Relaxed structures from a DFT study of these cases:
- Hf on In's site with added H near the interface of amorphous HfO2 on amorphous In2O3
- Hf on In's site near the interface of amorphous HfO2 on amorphous In2O3

They can include metastable forms and reference structures, such as a clean host or a free molecule. Learned potentials proposed many of the starting structures, and made any amorphous part.

A periodic cell (HHf41In51O158, charge +2), relaxed in HSE06:
251
Lattice="11 0 0 0 11 0 0 0 26.2338" pbc="T T T"
O 10.871 9.511 0.035
Hf 5.58 5.509 0.341
O 9.518 7.186 0.312
Hf 7.716 8.134 0.254
O 5.785 9.467 0.31
O 10.979 4.545 0.408
O 3.869 6.445 0.512
In 9.818 0.244 0.643
O 1.042 0.865 0.579
In 1.783 5.668 0.577
O 7.726 0.873 0.748
O 2.706 3.677 1.005
O 2.72 9.717 1.118
In 4.2 8.309 1.327
In 5.721 0.356 1.409
In 0.749 2.906 1.426
O 3.779 1.292 1.614
O 6.539 7.115 1.622
O 8.654 9.361 1.699
O 9.904 1.97 1.925
In 10.739 8.336 1.908
In 7.939 2.848 2.032
O 5.574 4.629 2.122
O 1.504 7.218 2.07
In 2.107 0.179 2.462
O 6.106 2.039 2.636
In 4.198 3.099 2.694
O 0.982 4.735 2.905
O 0.239 10.151 3.093
O 8.245 4.664 3.167
O 1.343 1.958 3.314
O 4.229 7.579 3.318
O 5.663 10.234 3.284
In 6.501 5.985 3.435
In 7.517 9.258 3.377
In 10.169 5.358 3.639
In 2.376 6.46 3.771
O 10.059 7.449 3.752
In 10.29 1.469 3.963
O 8.257 1.974 4.08
O 3.474 4.562 4.163
O 7.215 7.607 4.477
O 2.706 10.577 4.515
In 6.343 0.997 4.566
O 4.334 2.08 4.641
In 1.58 3.617 4.655
O 10.42 3.452 4.836
In 4.25 9.092 4.778
In 0.827 9.593 5.045
O 7.908 10.446 5.005
In 8.217 3.687 5.328
O 2.258 8.035 5.289
O 6.357 5.105 5.394
O 1.258 5.59 5.565
In 8.98 7.543 5.637
O 10.745 0.466 5.706
O 9.207 5.515 5.718
In 4.771 3.79 5.803
In 3.224 0.921 6.114
O 6.689 2.505 6.164
O 5.154 10.841 6.159
O 1.837 2.564 6.436
O 4.719 8.039 6.53
O 10.409 8.882 6.491
In 9.051 10.563 6.679
In 10.758 4.863 6.974
In 2.564 6.704 6.965
In 6.002 6.421 7.101
O 4.17 5.291 7.227
O 7.621 7.889 7.231
O 4.238 2.418 7.455
O 9.737 3.064 7.541
In 0.361 1.569 7.553
O 1.932 10.913 7.593
In 6.037 1.413 7.778
In 5.789 9.412 7.77
O 1.549 4.99 8.144
O 7.458 10.822 8.067
O 10.189 6.426 8.29
O 10.186 0.043 8.424
In 2.951 3.6 8.538
O 7.294 5.216 8.617
In 0.426 9.227 8.58
O 1.821 7.669 8.655
O 4.751 10.989 8.933
In 8.398 7.098 9.017
O 5.748 7.71 9.033
O 1.529 2.16 9.391
In 8.714 3.452 9.355
O 6.656 2.413 9.528
In 2.705 0.34 9.556
In 0.705 5.998 9.746
O 9.602 8.797 9.719
H 3.244 7.728 10.016
In 8.699 10.773 9.998
O 10.379 4.382 10.133
In 6.014 4.482 10.102
O 4.035 4.194 10.182
O 1.376 9.993 10.379
In 5.672 0.778 10.728
O 9.314 1.78 10.652
O 6.69 9.906 10.654
O 3.584 7.791 10.933
Hf 5.804 8.051 11.002
In 0.36 2.849 11.116
O 7.793 7.308 11.097
O 3.716 1.048 11.262
O 7.693 4.231 11.356
O 0.47 7.176 11.449
O 1.668 4.822 11.5
O 5.607 6.043 11.58
In 9.644 8.23 11.811
In 1.854 8.714 11.908
In 3.64 5.311 11.997
O 8.931 10.21 12.095
O 6.735 1.116 12.417
In 8.276 2.551 12.441
In 7.579 5.83 12.713
O 1.133 1.724 12.758
In 3.19 2.095 12.947
O 10.21 3.655 12.876
In 0.195 5.498 12.958
O 5.704 8.729 12.969
O 4.459 3.684 13.134
O 9.406 6.73 13.304
O 0.139 8.994 13.314
In 7.094 10.247 13.28
O 3.07 9.162 13.477
In 10.165 10.761 13.702
O 3.691 6.256 13.93
O 9.276 1.566 14.027
O 7.22 3.355 14.212
O 1.512 4.079 14.234
Hf 0.177 2.65 14.541
O 6.522 5.913 14.468
O 3.721 0.984 14.595
Hf 4.432 8.107 14.63
O 8.784 9.342 14.675
O 0.681 6.433 14.802
In 2.234 10.479 14.819
Hf 5.442 4.153 14.863
O 0.505 0.553 15.127
O 6.922 0.305 15.157
Hf 10.43 7.968 15.205
Hf 2.401 5.514 15.483
O 6.188 8.383 15.545
Hf 7.997 2.147 15.674
O 9.7 3.549 15.695
O 1.174 8.885 15.728
O 3.593 3.878 15.89
O 3.84 9.741 16.057
Hf 4.937 0.6 16.235
O 9.086 6.451 16.169
O 5.92 2.547 16.29
O 3.377 7.198 16.258
Hf 7.068 6.813 16.398
O 0.986 2.46 16.548
O 9.201 0.721 16.604
Hf 8.068 9.996 16.55
O 5.728 5.27 16.687
O 9.914 9.04 16.951
Hf 9.364 4.721 17.279
Hf 0.146 0.861 17.434
O 1.792 5.073 17.366
Hf 2.325 8.557 17.352
O 8.051 3.189 17.512
O 6.282 10.748 17.504
O 3.635 1.135 17.619
Hf 2.6 3.154 17.647
O 7.492 8.343 17.675
O 1.415 10.384 17.948
Hf 6.274 3.964 18.058
O 0.759 7.467 18.097
O 7.634 5.604 18.255
O 4.425 3.413 18.562
O 10.626 4.47 18.744
O 8.537 10.248 18.833
O 1.506 1.707 18.94
O 10.08 1.576 19.038
Hf 10.129 8.612 18.967
Hf 6.574 9.657 19.149
O 3.198 9.061 19.169
Hf 1.242 5.827 19.338
Hf 2.926 0.158 19.409
O 5.807 7.863 19.473
O 2.147 3.907 19.627
O 3.159 6.29 19.59
O 9.014 7.274 19.883
O 4.97 10.73 19.926
Hf 0.236 2.956 20.138
O 6.133 4.471 20.102
Hf 7.134 6.415 20.236
O 10.548 9.989 20.348
Hf 8.956 0.576 20.438
Hf 4.102 3.666 20.537
Hf 4.014 7.688 20.546
O 7.221 1.804 20.609
O 0.439 7.515 20.567
O 3.669 1.702 20.795
O 0.291 4.942 21.146
O 7.207 10.25 21.063
O 1.966 10.743 21.234
O 9.606 2.466 21.345
O 8.44 5.146 21.283
Hf 5.646 0.777 21.548
O 5.457 6.636 21.528
Hf 7.449 3.502 21.85
Hf 0.867 9.118 21.802
Hf 9.895 6.553 21.853
O 1.111 2.488 21.98
O 3.204 4.711 21.981
O 7.8 7.573 22.025
O 5.382 2.854 22.147
O 2.758 8.087 22.068
O 9.3 0.132 22.397
O 10.005 8.526 22.664
Hf 2.501 1.094 22.821
O 4.271 10.948 22.75
Hf 8.04 9.561 22.911
Hf 1.327 4.464 22.993
O 0.694 6.492 23.126
O 6.457 4.796 23.202
Hf 10.24 1.779 23.289
Hf 6.441 6.822 23.39
O 6.787 0.323 23.535
O 8.222 2.782 23.525
Hf 4.434 4.407 23.631
O 6.141 8.854 23.631
O 0.833 0.589 23.802
O 3.016 2.83 23.826
O 9.289 6.257 23.924
O 1.137 9.033 23.875
O 10.774 3.651 23.98
O 4.534 6.446 23.981
Hf 2.596 7.311 24.04
O 2.488 5.224 24.491
Hf 5.017 10.314 24.555
Hf 10.453 7.876 24.721
O 8.563 9 24.818
O 3.148 0.463 24.877
O 9.374 1.125 25.032
O 3.495 8.932 24.955
Hf 7.444 1.76 25.109
In 9.426 4.691 25.303
O 6.881 6.578 25.406
O 4.992 3.894 25.52
O 5.496 1.124 25.605
O 1.231 7.296 25.606
Hf 1.756 10.162 25.556
In 3.568 2.263 25.892
O 7.87 3.586 26.204

A periodic cell (Hf40In52O158), relaxed in r2SCAN:
250
Lattice="11 0 0 0 11 0 0 0 26.2338" pbc="T T T"
O 9.534 7.098 0.217
Hf 7.727 8.111 0.225
Hf 5.696 5.403 0.324
O 5.824 9.411 0.27
O 0.043 4.544 0.412
In 1.869 5.651 0.519
O 3.98 6.349 0.478
O 1.058 0.831 0.568
In 9.842 0.229 0.654
O 7.745 0.866 0.756
O 2.76 3.64 0.983
O 2.761 9.687 1.07
In 4.213 8.232 1.314
In 5.767 0.279 1.436
In 0.791 2.894 1.439
O 3.826 1.238 1.612
O 6.604 7.059 1.594
O 8.688 9.294 1.674
O 9.909 1.972 1.944
In 10.796 8.292 1.883
O 1.611 7.216 2.007
In 7.935 2.865 2.075
O 5.715 4.501 2.092
In 2.146 0.135 2.459
O 6.157 1.942 2.709
In 4.266 3.023 2.694
O 8.418 4.768 2.821
O 1.102 4.727 2.928
O 0.257 10.138 3.051
O 1.403 1.937 3.3
O 4.29 7.5 3.297
O 5.709 10.159 3.307
In 6.695 5.889 3.379
In 7.57 9.184 3.4
In 10.23 5.28 3.636
O 10.159 7.415 3.736
In 2.425 6.425 3.758
In 10.312 1.469 3.973
O 3.618 4.467 4.142
O 8.281 2.098 4.218
O 7.262 7.525 4.532
O 2.759 10.559 4.5
In 6.415 0.933 4.668
In 1.708 3.56 4.68
O 4.423 1.932 4.771
In 4.293 9.012 4.781
O 10.565 3.423 4.885
In 0.877 9.584 5.025
O 8.003 10.465 4.982
O 6.564 4.911 5.304
O 2.316 8.027 5.259
O 1.456 5.549 5.591
In 9.112 7.537 5.644
O 10.829 0.498 5.714
In 8.375 3.537 5.743
O 9.292 5.491 5.675
In 4.909 3.696 5.754
In 3.315 0.759 6.228
O 5.171 10.559 6.258
O 6.644 2.359 6.399
O 2.101 2.578 6.506
O 4.72 7.743 6.514
O 10.464 8.92 6.489
In 9.098 10.568 6.716
In 6.228 6.297 6.907
In 10.895 4.949 6.974
In 2.759 6.698 6.988
O 7.661 7.978 7.201
O 4.396 4.989 7.315
In 0.463 1.641 7.526
O 9.734 3.156 7.508
O 1.968 10.852 7.654
In 5.856 9.152 7.787
In 6.125 1.3 8.132
O 4.089 1.712 8.142
O 1.702 4.998 8.177
O 10.259 6.524 8.217
O 7.525 10.724 8.247
O 10.262 0.173 8.392
O 7.547 5.277 8.402
In 3.086 3.538 8.528
O 1.843 7.697 8.563
In 0.58 9.337 8.561
In 8.49 7.246 9.022
O 5.834 7.346 9.075
O 4.938 10.443 9.335
O 1.51 2.211 9.378
In 8.709 3.636 9.38
O 6.675 2.725 9.523
In 2.856 0.449 9.629
In 0.809 6.11 9.685
O 9.714 8.956 9.704
In 6.059 5.177 9.855
In 8.86 10.975 9.973
O 4.279 4.14 10.216
O 10.427 4.523 10.158
O 1.503 10.065 10.411
O 5.69 10.07 10.56
O 9.382 1.933 10.656
O 7.876 7.406 11.048
In 0.376 2.881 11.073
In 5.359 8.052 11.067
In 5.315 2.454 11.205
O 3.362 7.342 11.199
O 7.666 4.408 11.299
O 3.556 1.408 11.377
O 0.409 7.166 11.422
O 1.708 4.674 11.577
O 5.642 6.052 11.741
In 9.627 8.326 11.781
In 1.908 8.651 11.845
In 3.63 5.396 11.984
O 8.706 10.293 12.012
O 6.752 1.361 12.168
In 8.319 2.759 12.42
In 7.58 6.038 12.682
O 0.828 1.593 12.79
In 0.146 5.547 12.838
O 10.194 3.73 12.924
O 4.524 3.59 13.021
O 5.777 8.751 13.088
In 6.816 10.516 13.058
In 2.833 2.316 13.159
O 0.146 9.108 13.219
O 9.434 6.863 13.378
O 3.086 9.044 13.525
In 10.117 10.864 13.55
O 9.161 1.621 14.011
O 3.959 6.026 14.127
O 7.132 3.473 14.181
O 1.593 3.873 14.235
O 3.577 1.005 14.595
Hf 0.054 2.633 14.593
O 6.66 6.046 14.551
O 0.739 6.401 14.674
Hf 4.497 8.103 14.688
O 8.827 9.364 14.654
In 2.153 10.43 14.744
Hf 5.376 4.338 14.807
O 6.805 0.369 15.048
Hf 10.405 7.989 15.127
O 0.401 0.522 15.156
Hf 2.385 5.494 15.489
Hf 7.875 2.224 15.634
O 9.613 3.627 15.665
O 1.158 8.818 15.667
O 6.182 8.455 15.757
O 3.574 3.852 15.886
O 3.815 9.745 16.027
Hf 4.86 0.62 16.181
O 9.185 6.535 16.235
O 5.855 2.598 16.272
O 3.316 7.188 16.262
Hf 7.112 6.846 16.434
Hf 8.038 10.051 16.437
O 9.066 0.817 16.559
O 0.851 2.438 16.59
O 5.672 5.359 16.685
O 10.016 9.374 16.904
Hf 9.344 4.74 17.291
O 1.716 5.055 17.334
Hf 2.248 8.537 17.338
Hf 0.038 0.75 17.386
O 6.222 10.724 17.43
O 7.995 3.228 17.503
O 3.618 1.169 17.614
Hf 2.525 3.115 17.634
O 7.793 8.379 17.707
O 1.484 10.413 17.844
Hf 6.2 3.992 18.005
O 0.644 7.482 18.075
O 7.61 5.63 18.225
O 4.357 3.444 18.534
O 10.583 4.458 18.762
Hf 9.92 8.624 18.813
O 8.458 10.371 18.806
O 1.463 1.669 18.939
O 10.039 1.567 19.018
O 3.154 9.052 19.143
Hf 6.549 9.684 19.096
Hf 1.184 5.831 19.339
O 5.818 7.844 19.321
Hf 2.892 0.15 19.365
O 3.117 6.286 19.526
O 2.099 3.895 19.607
O 9.012 7.211 19.876
O 4.943 10.715 19.893
Hf 0.208 2.927 20.12
O 6.099 4.462 20.068
Hf 7.117 6.402 20.206
O 10.495 9.918 20.228
Hf 8.92 0.591 20.421
Hf 4.068 3.648 20.513
Hf 4.005 7.683 20.464
O 7.185 1.787 20.579
O 0.463 7.429 20.585
O 3.642 1.689 20.768
O 7.168 10.224 21.043
O 0.266 4.907 21.156
O 8.417 5.118 21.246
O 1.911 10.743 21.194
O 9.565 2.477 21.333
Hf 5.614 0.757 21.535
O 5.455 6.674 21.461
Hf 0.835 9.087 21.708
Hf 7.434 3.478 21.821
Hf 9.881 6.518 21.819
O 1.074 2.463 21.974
O 3.177 4.707 21.952
O 7.786 7.568 21.988
O 2.763 8.074 21.994
O 5.355 2.834 22.131
O 9.312 0.113 22.368
O 10.001 8.513 22.608
O 4.242 10.911 22.723
Hf 2.462 1.06 22.812
Hf 8.035 9.548 22.879
Hf 1.302 4.435 22.999
O 6.437 4.79 23.145
O 0.68 6.467 23.141
Hf 10.212 1.786 23.29
Hf 6.44 6.811 23.357
O 6.769 0.311 23.507
O 8.181 2.741 23.494
Hf 4.423 4.387 23.6
O 6.141 8.835 23.611
O 0.807 0.6 23.824
O 2.99 2.808 23.796
O 1.149 9.04 23.793
O 9.264 6.254 23.867
O 4.521 6.438 23.89
O 10.735 3.661 23.991
Hf 2.606 7.305 23.964
O 2.493 5.21 24.485
Hf 5.026 10.293 24.537
Hf 10.472 7.861 24.66
O 8.577 8.987 24.78
O 3.145 0.429 24.853
O 3.513 8.896 24.904
O 9.36 1.124 25.033
Hf 7.433 1.774 25.12
In 9.428 4.792 25.387
O 6.902 6.547 25.359
O 5.022 3.84 25.462
Hf 1.762 10.106 25.533
O 5.506 1.082 25.612
O 1.276 7.333 25.569
In 3.579 2.216 25.878
O 7.824 3.617 26.174
O 10.872 9.476 26.227
